Relaxed structures from a DFT study of S on C's site at the intrinsic stacking fault on (111) in C (Fd-3m)

They can include metastable forms, forms that only their symmetry keeps from distorting, and reference structures, such as a clean host or a free molecule. Many lattices were held, and may come from another functional. Learned potentials proposed many of the starting structures, and made any amorphous part.

A periodic cell with the fault and a point defect at one site (263 C and 1 S atoms), relaxed in r2SCAN:
264
Lattice="7.5537 -4.3611 0 0 8.7223 0 0 0 22.6721" pbc="T T T"
C 3.777 -2.181 1.51
C 6.295 -2.18 1.51
C 0.002 0.001 1.508
C 2.518 0 1.512
C 5.035 0.001 1.508
C 1.259 2.18 1.512
C 3.777 2.18 1.512
C 6.295 2.181 1.51
C -0.001 4.361 1.51
C 2.518 4.359 1.508
C 5.037 4.361 1.51
C 1.259 6.541 1.51
C 5.036 -2.907 2.023
C 1.26 -0.727 2.024
C 3.777 -0.727 2.024
C 6.292 -0.725 2.02
C 0.001 1.454 2.023
C 2.518 1.454 2.028
C 5.036 1.454 2.024
C 1.259 3.634 2.023
C 3.777 3.634 2.024
C 6.298 3.636 2.02
C 0 5.815 2.023
C 2.518 5.811 2.02
C 5.036 -2.908 3.563
C 7.553 -2.906 3.564
C 3.776 -0.729 3.564
C 6.289 -0.724 3.556
C 2.518 1.454 3.573
C 5.037 1.455 3.564
C 1.257 3.634 3.564
C 3.779 3.634 3.564
C 6.301 3.637 3.556
C 0 5.815 3.563
C 2.518 5.808 3.556
C 1.26 7.993 3.564
C 6.297 -3.632 4.076
C 5.033 -1.454 4.076
C 7.542 -1.447 4.067
C 1.258 0.726 4.084
C 3.779 0.726 4.084
C 6.294 0.729 4.076
C 2.518 2.909 4.084
C 5.048 2.914 4.067
C 1.258 5.085 4.076
C 3.778 5.085 4.076
C 0.003 7.269 4.076
C 2.518 7.254 4.067
C 6.296 -3.629 5.62
C 5.032 -1.455 5.62
C 7.524 -1.437 5.593
C 1.253 0.723 5.633
C 3.784 0.723 5.633
C 6.294 0.732 5.62
C 2.518 2.916 5.633
C 5.066 2.924 5.593
C 1.256 5.084 5.62
C 3.781 5.084 5.62
C 2.519 7.234 5.593
C 0.005 7.267 5.62
C 6.285 -2.175 6.13
C 2.518 -0.048 6.119
C 5.039 -0.002 6.137
C 7.544 0.006 6.13
C 1.218 2.204 6.119
C 3.819 2.204 6.119
C 6.306 2.186 6.13
C 2.518 4.364 6.137
C 5.046 4.367 6.13
C 7.552 4.359 6.137
C 1.259 6.53 6.13
C 3.778 6.53 6.13
C 6.265 -2.175 7.682
C 2.519 -0.213 7.658
C 0 0 7.681
C 5.037 -0.001 7.681
C 7.534 0.023 7.682
C 6.325 2.187 7.682
C 1.075 2.287 7.658
C 3.961 2.287 7.658
C 2.519 4.362 7.681
C 5.057 4.384 7.682
C 1.25 6.512 7.682
C 3.787 6.512 7.682
S 2.518 1.453 7.897
C 5.037 -2.908 8.198
C 7.502 -2.892 8.21
C 3.791 -0.78 8.21
C 6.284 -0.721 8.201
C 5.089 1.469 8.21
C 6.306 3.64 8.201
C 1.22 3.672 8.21
C 3.817 3.672 8.21
C 0 5.814 8.198
C 2.519 5.802 8.201
C 1.247 7.942 8.21
C 5.037 -2.908 9.747
C 6.289 -0.724 9.747
C 6.301 3.637 9.747
C 0.001 5.814 9.747
C 2.519 5.808 9.747
C 7.548 -2.901 9.751
C 3.775 -0.736 9.751
C 2.519 1.453 9.846
C 5.043 1.46 9.751
C 1.251 3.636 9.751
C 3.786 3.636 9.751
C 1.262 7.986 9.752
C 6.295 -3.633 10.269
C 5.035 -1.455 10.269
C 7.55 -1.452 10.269
C 1.259 0.726 10.277
C 3.778 0.726 10.277
C 6.295 0.728 10.269
C 2.518 2.907 10.277
C 5.041 2.91 10.27
C 1.258 5.087 10.269
C 3.779 5.087 10.269
C 0.002 7.267 10.269
C 2.519 7.263 10.27
C 2.519 -1.455 11.833
C 5.037 -1.455 11.833
C 1.252 0.722 11.841
C 3.785 0.722 11.841
C 6.297 0.726 11.832
C 0 2.908 11.833
C 2.519 2.916 11.841
C 5.037 2.907 11.833
C 1.259 5.089 11.833
C 3.778 5.089 11.833
C 6.294 5.087 11.832
C 0 7.267 11.833
C 5.036 -2.908 12.354
C 7.552 -2.908 12.357
C 3.779 -0.729 12.357
C 6.296 -0.727 12.354
C 2.519 1.453 12.359
C 5.039 1.453 12.357
C 1.259 3.637 12.357
C 3.778 3.636 12.357
C 6.295 3.634 12.354
C 0.001 5.815 12.354
C 2.518 5.815 12.354
C 1.258 7.993 12.357
C 5.036 -2.908 13.916
C 7.553 -2.907 13.918
C 3.778 -0.729 13.918
C 6.295 -0.727 13.916
C 2.518 1.453 13.918
C 5.038 1.454 13.918
C 1.258 3.635 13.918
C 3.778 3.635 13.918
C 6.296 3.634 13.916
C 0 5.815 13.916
C 2.518 5.814 13.916
C 1.259 7.994 13.918
C 6.295 -3.634 14.434
C 2.518 -1.455 14.435
C 5.036 -1.454 14.434
C 1.259 0.726 14.435
C 3.778 0.726 14.435
C 6.296 0.727 14.434
C 0 2.907 14.435
C 2.518 2.908 14.435
C 5.037 2.907 14.435
C 1.259 5.088 14.434
C 3.777 5.088 14.434
C 0 7.268 14.434
C 6.295 -3.635 15.973
C 2.518 -1.454 15.973
C 5.036 -1.454 15.972
C 1.259 0.727 15.973
C 3.777 0.726 15.972
C 6.295 0.727 15.973
C 0 2.907 15.973
C 2.518 2.908 15.972
C 5.036 2.907 15.973
C 1.259 5.088 15.973
C 3.777 5.088 15.973
C 0 7.268 15.973
C 3.777 -2.181 16.486
C 6.295 -2.181 16.486
C 0 0 16.486
C 2.518 0 16.486
C 5.036 0 16.486
C 1.259 2.18 16.486
C 3.777 2.18 16.486
C 6.295 2.18 16.486
C 0 4.361 16.486
C 2.518 4.361 16.486
C 5.036 4.361 16.486
C 1.259 6.542 16.486
C 3.777 -2.181 18.025
C 6.295 -2.181 18.025
C 0 0 18.025
C 2.518 0 18.025
C 5.036 0 18.025
C 1.259 2.18 18.025
C 3.777 2.18 18.025
C 6.295 2.18 18.025
C 0 4.361 18.025
C 2.518 4.361 18.025
C 5.036 4.361 18.025
C 1.259 6.542 18.025
C 5.036 -2.908 18.538
C 1.259 -0.727 18.538
C 3.777 -0.727 18.538
C 6.295 -0.727 18.538
C 0 1.454 18.538
C 2.518 1.454 18.538
C 5.036 1.453 18.538
C 1.259 3.634 18.538
C 3.777 3.634 18.538
C 6.295 3.634 18.538
C 0 5.815 18.538
C 2.518 5.815 18.538
C 5.036 -2.908 20.077
C 1.259 -0.727 20.077
C 3.777 -0.727 20.077
C 6.295 -0.727 20.077
C 0 1.454 20.077
C 2.518 1.453 20.077
C 5.036 1.454 20.077
C 1.259 3.634 20.077
C 3.777 3.634 20.077
C 6.295 3.634 20.077
C 0 5.815 20.077
C 2.518 5.815 20.077
C 6.295 -3.634 20.59
C 2.518 -1.454 20.59
C 5.036 -1.454 20.59
C 1.259 0.727 20.59
C 3.777 0.727 20.59
C 6.295 0.727 20.59
C 0 2.907 20.59
C 2.518 2.907 20.59
C 5.036 2.907 20.59
C 1.259 5.088 20.59
C 3.777 5.088 20.59
C 0 7.269 20.59
C 6.295 -3.634 22.129
C 2.518 -1.454 22.13
C 5.036 -1.454 22.129
C 1.26 0.727 22.129
C 3.777 0.727 22.129
C 6.295 0.727 22.129
C 0 2.907 22.13
C 2.518 2.907 22.129
C 5.036 2.907 22.13
C 1.259 5.088 22.129
C 3.777 5.088 22.129
C 0 7.269 22.129
C 3.777 -2.181 22.642
C 6.295 -2.18 22.642
C 0.001 0.001 22.642
C 2.518 0 22.643
C 5.035 0 22.641
C 1.259 2.18 22.643
C 3.777 2.18 22.643
C 6.295 2.181 22.642
C 0 4.361 22.642
C 2.518 4.36 22.641
C 5.036 4.361 22.642
C 1.259 6.542 22.642

A periodic cell with the fault and a point defect at one site (263 C and 1 S atoms), relaxed in r2SCAN:
264
Lattice="7.5537 -4.3611 0 0 8.7223 0 0 0 22.6721" pbc="T T T"
C 6.294 -2.181 1.506
C 0.001 -0.001 1.504
C 2.518 -0.001 1.507
C 5.035 -0.001 1.505
C 7.553 -0.001 1.506
C 1.259 2.179 1.507
C 3.777 2.179 1.507
C 6.295 2.18 1.506
C 2.518 4.359 1.504
C 5.036 4.36 1.506
C 1.259 6.54 1.506
C 3.777 6.54 1.506
C 3.777 -0.728 2.019
C 6.292 -0.727 2.017
C 0 1.453 2.019
C 2.518 1.453 2.021
C 5.036 1.452 2.019
C 1.259 3.633 2.019
C 3.777 3.633 2.019
C 6.298 3.634 2.016
C 0 5.814 2.019
C 2.518 5.811 2.017
C 5.036 5.814 2.019
C 1.259 7.994 2.019
C 7.552 -2.907 3.557
C 3.777 -0.731 3.558
C 6.292 -0.727 3.555
C 2.517 1.453 3.563
C 5.038 1.453 3.558
C 1.257 3.633 3.558
C 3.778 3.633 3.558
C 6.3 3.636 3.553
C 0.001 5.813 3.559
C 2.518 5.808 3.554
C 5.036 5.813 3.559
C 1.26 7.993 3.558
C 6.296 -3.634 4.072
C 5.035 -1.456 4.073
C 7.547 -1.451 4.065
C 1.257 0.726 4.074
C 3.778 0.725 4.073
C 6.295 0.726 4.073
C 2.516 2.908 4.074
C 5.046 2.911 4.063
C 1.258 5.084 4.072
C 3.778 5.084 4.071
C 0.003 7.267 4.071
C 2.519 7.257 4.063
C 6.296 -3.632 5.613
C 5.036 -1.458 5.615
C 7.546 -1.45 5.6
C 1.251 0.723 5.615
C 3.783 0.722 5.613
C 6.297 0.727 5.615
C 2.516 2.914 5.616
C 5.056 2.915 5.593
C 1.256 5.083 5.613
C 3.78 5.084 5.612
C 2.52 7.246 5.593
C 0.004 7.266 5.612
C 6.292 -2.18 6.13
C 2.505 -0.034 6.094
C 5.039 -0.003 6.129
C 7.551 0 6.13
C 1.239 2.19 6.126
C 3.799 2.207 6.094
C 6.307 2.181 6.127
C 2.517 4.36 6.13
C 5.045 4.366 6.126
C 7.553 4.36 6.131
C 1.259 6.529 6.126
C 3.781 6.528 6.127
C 2.49 -0.181 7.598
C 1.132 2.253 7.627
C 3.919 2.293 7.597
C 6.279 -2.18 7.681
C -0.001 0.002 7.673
C 5.032 0.001 7.671
C 7.544 0.012 7.681
C 6.337 2.189 7.675
C 2.515 4.359 7.673
C 5.057 4.379 7.679
C 1.253 6.513 7.679
C 3.79 6.499 7.675
C 7.536 -2.894 8.187
C 3.782 -0.778 8.183
C 6.288 -0.724 8.194
C 5.082 1.473 8.182
C 1.237 3.641 8.187
C 6.306 3.638 8.194
C 3.798 3.675 8.183
C 0.006 5.812 8.192
C 2.519 5.801 8.194
C 5.04 5.809 8.192
C 1.233 7.955 8.183
S 2.752 1.317 8.291
C 7.545 -2.899 9.745
C 3.765 -0.734 9.746
C 6.284 -0.722 9.741
C 5.035 1.465 9.746
C 7.551 1.455 9.74
C 1.246 3.636 9.745
C 3.781 3.637 9.746
C 6.297 3.638 9.741
C 2.514 5.809 9.741
C 5.033 5.814 9.741
C 1.258 7.988 9.746
C 2.485 1.471 9.934
C 6.291 -3.631 10.261
C 5.029 -1.455 10.262
C 7.545 -1.45 10.263
C 1.227 0.728 10.304
C 3.781 0.723 10.319
C 6.291 0.732 10.262
C 2.5 2.932 10.304
C 5.039 2.912 10.265
C 7.552 2.907 10.262
C 1.253 5.088 10.261
C 3.776 5.088 10.262
C 2.515 7.261 10.265
C 5.035 -1.456 11.83
C 7.551 -1.454 11.831
C 6.295 0.727 11.83
C 5.034 2.907 11.833
C 7.551 2.906 11.83
C 1.256 5.089 11.829
C 3.776 5.089 11.83
C 6.291 5.088 11.829
C 2.516 7.268 11.833
C 1.245 0.718 11.856
C 3.793 0.717 11.866
C 2.517 2.923 11.856
C 7.547 -2.907 12.36
C 3.779 -0.733 12.365
C 6.294 -0.727 12.352
C 2.518 1.453 12.371
C 5.041 1.453 12.365
C 7.552 1.453 12.351
C 1.254 3.639 12.36
C 3.779 3.639 12.361
C 6.293 3.634 12.352
C 2.516 5.815 12.352
C 5.035 5.815 12.351
C 1.255 7.989 12.361
C 7.55 -2.907 13.92
C 3.776 -0.732 13.923
C 6.293 -0.727 13.916
C 2.517 1.454 13.925
C 5.039 1.455 13.923
C 7.553 1.453 13.915
C 1.255 3.636 13.92
C 3.778 3.636 13.921
C 6.294 3.634 13.916
C 2.517 5.813 13.916
C 5.035 5.814 13.916
C 1.258 7.992 13.921
C 5.036 -1.455 14.436
C 7.551 -1.453 14.436
C 1.257 0.726 14.437
C 3.777 0.726 14.438
C 6.295 0.726 14.436
C 2.517 2.909 14.438
C 5.037 2.908 14.437
C 7.552 2.906 14.435
C 1.257 5.088 14.434
C 3.776 5.088 14.435
C 6.293 5.088 14.435
C 2.517 7.266 14.437
C 5.036 -1.455 15.973
C 7.553 -1.454 15.973
C 1.258 0.726 15.974
C 3.777 0.726 15.974
C 6.295 0.726 15.973
C 2.517 2.908 15.974
C 5.036 2.907 15.974
C 7.552 2.906 15.973
C 1.258 5.088 15.973
C 3.776 5.088 15.973
C 6.293 5.087 15.973
C 2.517 7.267 15.974
C 3.777 -2.181 16.486
C 6.294 -2.182 16.486
C 2.517 -0.001 16.486
C 5.036 -0.001 16.486
C 1.258 2.18 16.486
C 3.777 2.18 16.486
C 6.294 2.18 16.486
C 0 4.36 16.486
C 2.517 4.361 16.486
C 5.035 4.361 16.486
C 7.553 4.36 16.486
C 1.258 6.541 16.486
C 3.777 -2.181 18.025
C 6.294 -2.182 18.025
C 2.517 -0.001 18.024
C 5.036 -0.001 18.025
C 1.258 2.18 18.024
C 3.776 2.18 18.024
C 6.294 2.18 18.025
C 0 4.36 18.025
C 2.517 4.361 18.024
C 5.035 4.36 18.025
C 7.553 4.36 18.024
C 1.258 6.541 18.025
C 3.776 -0.728 18.537
C 6.295 -0.728 18.537
C 0 1.453 18.537
C 2.517 1.453 18.537
C 5.035 1.453 18.537
C 1.259 3.634 18.537
C 3.776 3.634 18.537
C 6.294 3.633 18.537
C 0 5.814 18.537
C 2.517 5.814 18.537
C 5.035 5.814 18.537
C 1.258 7.995 18.537
C 3.777 -0.728 20.076
C 6.294 -0.728 20.076
C 0 1.453 20.076
C 2.518 1.453 20.075
C 5.035 1.453 20.076
C 1.259 3.633 20.076
C 3.777 3.633 20.076
C 6.294 3.633 20.076
C 0 5.814 20.076
C 2.518 5.814 20.076
C 5.036 5.814 20.076
C 1.259 7.995 20.076
C 5.035 -1.455 20.588
C 1.259 0.726 20.588
C 3.776 0.726 20.588
C 6.294 0.726 20.588
C 0 2.906 20.588
C 2.517 2.906 20.588
C 5.035 2.906 20.588
C 1.259 5.087 20.588
C 3.777 5.087 20.588
C 6.295 5.087 20.588
C 0 7.268 20.588
C 2.518 7.268 20.588
C 5.036 -1.455 22.126
C 1.259 0.726 22.126
C 3.777 0.726 22.126
C 6.294 0.726 22.127
C 0 2.906 22.127
C 2.518 2.906 22.126
C 5.036 2.906 22.127
C 1.259 5.087 22.126
C 3.777 5.087 22.126
C 6.295 5.087 22.127
C 0 7.268 22.127
C 2.518 7.268 22.127
C 6.294 -2.182 22.639
C 0.001 -0.001 22.638
C 2.518 -0.001 22.64
C 5.035 -0.001 22.639
C 1.259 2.18 22.64
C 3.776 2.179 22.64
C 6.295 2.179 22.639
C 0 4.36 22.639
C 2.518 4.36 22.639
C 5.036 4.36 22.639
C 1.259 6.541 22.639
C 3.777 6.54 22.639

A periodic cell with the fault and a point defect at one site (263 C and 1 S atoms), relaxed in r2SCAN:
264
Lattice="7.5537 -4.3611 0 0 8.7223 0 0 0 22.6721" pbc="T T T"
C 3.783 -2.179 1.509
C 6.301 -2.178 1.512
C 0.008 0.004 1.512
C 2.523 0.003 1.512
C 5.04 0.002 1.508
C 1.265 2.183 1.512
C 3.782 2.183 1.51
C 6.301 2.184 1.509
C 0.005 4.365 1.509
C 2.523 4.363 1.508
C 5.042 4.364 1.51
C 1.265 6.545 1.512
C 5.043 -2.905 2.024
C 1.266 -0.722 2.029
C 3.783 -0.725 2.023
C 6.299 -0.723 2.021
C 0.009 1.457 2.029
C 2.524 1.456 2.028
C 5.041 1.456 2.022
C 1.264 3.638 2.023
C 3.782 3.637 2.022
C 6.304 3.639 2.022
C 0.006 5.819 2.024
C 2.524 5.815 2.021
C 5.046 -2.905 3.564
C 1.27 -0.721 3.575
C 3.785 -0.727 3.562
C 6.299 -0.72 3.56
C 0.011 1.46 3.575
C 2.526 1.458 3.573
C 5.044 1.458 3.561
C 1.263 3.641 3.563
C 3.785 3.638 3.561
C 6.307 3.641 3.561
C 0.007 5.822 3.565
C 2.526 5.814 3.56
C 6.308 -3.63 4.082
C 2.53 -1.461 4.074
C 5.044 -1.452 4.076
C 1.276 0.736 4.101
C 3.787 0.726 4.078
C 6.3 0.735 4.075
C 0 2.92 4.074
C 2.523 2.916 4.078
C 5.05 2.915 4.067
C 1.265 5.093 4.076
C 3.787 5.088 4.075
C 0.011 7.276 4.082
C 6.311 -3.628 5.626
C 5.046 -1.457 5.618
C 7.543 -1.425 5.608
C 3.796 0.715 5.619
C 6.299 0.741 5.615
C 2.518 2.929 5.619
C 5.054 2.917 5.597
C 1.261 5.098 5.618
C 3.792 5.084 5.615
C 2.538 7.244 5.608
C 0.014 7.279 5.626
C 1.282 0.74 5.671
C 6.299 -2.173 6.135
C 2.559 -0.053 6.137
C 0.023 0.013 6.15
C 5.05 -0.003 6.133
C 7.546 0.029 6.132
C 1.234 2.242 6.137
C 3.794 2.19 6.1
C 6.302 2.194 6.13
C 2.523 4.374 6.133
C 5.051 4.36 6.13
C 1.268 6.541 6.135
C 3.799 6.52 6.132
C 3.83 2.211 7.608
C 6.278 -2.173 7.682
C 2.656 -0.259 7.674
C 0.046 0.026 7.682
C 5.051 -0.018 7.677
C 7.517 0.074 7.684
C 6.297 2.203 7.677
C 1.104 2.429 7.674
C 2.51 4.383 7.677
C 5.057 4.351 7.677
C 1.258 6.522 7.682
C 3.823 6.473 7.684
S 2.387 1.377 8.082
C 7.526 -2.853 8.199
C 3.855 -0.845 8.202
C 6.291 -0.711 8.196
C 5.035 1.45 8.184
C 7.529 1.483 8.194
C 3.774 3.635 8.184
C 6.31 3.642 8.196
C 1.196 3.76 8.202
C 2.53 5.803 8.196
C 5.049 5.778 8.194
C 1.292 7.943 8.199
C 7.538 -2.894 9.744
C 3.787 -0.764 9.745
C 6.284 -0.725 9.741
C 5.017 1.452 9.73
C 7.537 1.46 9.74
C 3.766 3.618 9.73
C 6.293 3.633 9.737
C 1.232 3.661 9.744
C 2.515 5.803 9.741
C 5.033 5.797 9.74
C 1.262 7.974 9.744
C 2.47 1.425 9.814
C 5.035 -1.47 10.268
C 7.54 -1.445 10.264
C 1.227 0.708 10.282
C 3.766 0.707 10.255
C 6.279 0.726 10.256
C 2.495 2.907 10.255
C 5.026 2.901 10.252
C 7.546 2.902 10.261
C 1.246 5.095 10.268
C 3.768 5.074 10.256
C 6.287 5.084 10.261
C 2.519 7.251 10.264
C 5.031 -1.464 11.827
C 7.543 -1.455 11.827
C 1.236 0.713 11.839
C 3.767 0.715 11.824
C 6.283 0.723 11.822
C 2.503 2.904 11.824
C 5.025 2.901 11.819
C 7.543 2.901 11.826
C 1.248 5.088 11.827
C 3.768 5.079 11.822
C 6.285 5.082 11.825
C 2.512 7.26 11.827
C 3.77 -0.736 12.347
C 6.286 -0.731 12.348
C 2.504 1.445 12.346
C 5.025 1.448 12.343
C 7.542 1.45 12.347
C 1.247 3.632 12.348
C 3.766 3.628 12.343
C 6.285 3.628 12.345
C 2.51 5.809 12.348
C 5.027 5.806 12.347
C 7.54 -2.912 12.352
C 1.248 7.985 12.352
C 7.544 -2.911 13.912
C 3.77 -0.732 13.91
C 6.287 -0.73 13.91
C 2.51 1.449 13.909
C 5.028 1.449 13.908
C 7.545 1.45 13.91
C 1.251 3.63 13.91
C 3.769 3.629 13.908
C 6.287 3.63 13.909
C 2.511 5.81 13.91
C 5.028 5.809 13.91
C 1.251 7.988 13.913
C 5.029 -1.458 14.428
C 7.546 -1.457 14.429
C 1.251 0.722 14.428
C 3.77 0.722 14.426
C 6.287 0.723 14.427
C 2.511 2.903 14.426
C 5.029 2.903 14.426
C 7.546 2.903 14.429
C 1.252 5.084 14.428
C 3.77 5.083 14.427
C 6.287 5.083 14.429
C 2.512 7.263 14.429
C 5.031 -1.457 15.967
C 7.549 -1.456 15.967
C 1.254 0.724 15.967
C 3.772 0.724 15.966
C 6.289 0.724 15.967
C 2.513 2.904 15.966
C 5.031 2.904 15.966
C 7.548 2.904 15.967
C 1.254 5.085 15.967
C 3.772 5.084 15.967
C 6.289 5.084 15.967
C 2.513 7.265 15.967
C 6.29 -2.183 16.481
C 2.514 -0.003 16.48
C 5.031 -0.003 16.48
C 7.549 -0.002 16.48
C 1.255 2.178 16.48
C 3.772 2.178 16.48
C 6.29 2.178 16.481
C 2.514 4.358 16.48
C 5.031 4.358 16.481
C 7.549 4.358 16.481
C 1.255 6.539 16.481
C 3.773 6.539 16.481
C 6.292 -2.182 18.021
C 2.516 -0.002 18.021
C 5.033 -0.002 18.021
C 7.551 -0.001 18.021
C 1.257 2.179 18.021
C 3.774 2.179 18.021
C 6.292 2.179 18.021
C 2.516 4.359 18.021
C 5.033 4.359 18.021
C 7.551 4.36 18.021
C 1.257 6.54 18.021
C 3.775 6.54 18.021
C 7.552 -2.909 18.534
C 3.775 -0.728 18.534
C 6.293 -0.728 18.534
C 2.516 1.452 18.534
C 5.034 1.452 18.534
C 7.552 1.453 18.534
C 1.257 3.633 18.534
C 3.775 3.633 18.534
C 6.293 3.633 18.535
C 2.516 5.814 18.534
C 5.034 5.813 18.534
C 1.257 7.994 18.534
C 5.036 -2.908 20.075
C 1.259 -0.727 20.075
C 3.777 -0.727 20.075
C 6.295 -0.727 20.075
C 0 1.454 20.075
C 2.518 1.454 20.074
C 5.036 1.454 20.075
C 1.259 3.634 20.075
C 3.777 3.634 20.075
C 6.295 3.634 20.075
C 0 5.815 20.075
C 2.518 5.815 20.075
C 6.296 -3.634 20.588
C 2.519 -1.453 20.588
C 5.037 -1.454 20.588
C 1.26 0.727 20.588
C 3.777 0.727 20.588
C 6.295 0.727 20.588
C 0.001 2.908 20.588
C 2.518 2.908 20.588
C 5.036 2.908 20.588
C 1.26 5.089 20.588
C 3.778 5.088 20.588
C 0.001 7.269 20.588
C 6.298 -3.633 22.129
C 2.521 -1.452 22.129
C 5.039 -1.453 22.128
C 1.262 0.728 22.129
C 3.779 0.728 22.128
C 6.297 0.728 22.128
C 0.003 2.909 22.129
C 2.52 2.908 22.128
C 5.038 2.909 22.128
C 1.262 5.09 22.128
C 3.78 5.089 22.128
C 0.003 7.27 22.129
C 3.781 -2.18 22.641
C 6.299 -2.179 22.643
C 0.005 0.002 22.642
C 2.521 0.002 22.643
C 5.039 0.001 22.641
C 1.262 2.182 22.642
C 3.78 2.182 22.642
C 6.298 2.182 22.641
C 0.003 4.363 22.641
C 2.521 4.362 22.641
C 5.04 4.363 22.641
C 1.262 6.544 22.642
